Monoclinic CaBiTeSeBr from first principles

This crystal was modelled from CaBiS2Br (C2/m; itself a constructed crystal) by replacing S by Se, then replacing 50% of the Se by Te in an ordered pattern.

Structure relaxed by r2SCAN in the program VASP. Also run on that structure: the hybrid HSE06 (VASP). Relaxed separately: PBEsol (VASP) and the machine-learned potential PET-OMat-S+D3(BJ).

Computing times, on virtual CPUs of a shared Intel Xeon server
Method | k-points | One run
r2SCAN (VASP) | 7×7×3 | not given
r2SCAN (GPAW) | 7×7×3 | 12 min on 8 CPUs
PBEsol (VASP) | 7×7×3 | not given
r2SCAN+D3(BJ) (VASP) | 7×7×3 | not given
TM (VASP) | 7×7×3 | not given
RS-DDH (VASP) | 4×4×2 | not given
HSE06 (VASP) | 4×4×2 | not given
PET-OMat-S+D3(BJ) | n/a | under 1 s on 1 CPU
One run is the wall time to compute the 10-atom cell from scratch, at fixed geometry with those k-points, plus any analysis of its bands, orbitals and charges, which differs between methods. One run of RS-DDH (VASP) leaves out the run for its permittivity.

Spin-orbit coupling is left out of the properties listed below, though the crystal holds Bi and Te. The formation energy's elemental references include the Br2 molecule.

Property | r2SCAN | HSE06 | PBEsol | PET-OMat-S+D3(BJ)
Band gap (eV) | 1.83 | 2.17 | 1.49 | n/a
Formation energy (eV/atom) | −1.278 | n/a | −1.105 | −1.155
Volume per atom (Å³) | 34.13 | n/a | 32.51 | 32.39
Bulk modulus (GPa) | n/a | n/a | n/a | 24
Harmonic-mean electron mass (m_e) | 0.281 | n/a | 0.233 | n/a
Harmonic-mean hole mass (m_e) | 1.45 | n/a | 1.66 | n/a

In r2SCAN the gap is indirect; the valence edge is mainly Te p and Se p.

At 0 K, PET-OMat-S+D3(BJ) finds no imaginary vibration in a supercell of 40 atoms.

data_CaBiTeSeBr
_symmetry_space_group_name_H-M 'C2/m'
_symmetry_Int_Tables_number 12
_cell_length_a 14.181
_cell_length_b 4.255
_cell_length_c 11.357
_cell_angle_alpha 90
_cell_angle_beta 94.98
_cell_angle_gamma 90
loop_
_atom_site_label
_atom_site_fract_x
_atom_site_fract_y
_atom_site_fract_z
Te1 0.1035 0 0.2552
Se1 0.3614 0 0.0478
Ca1 0 0 0
Ca2 0 0 0.5
Br1 0.3849 0 0.3932
Bi1 0.7303 0 0.172

Bi has 3 Se at 2.71 to 3.23 and 2 Te at 2.99 Å.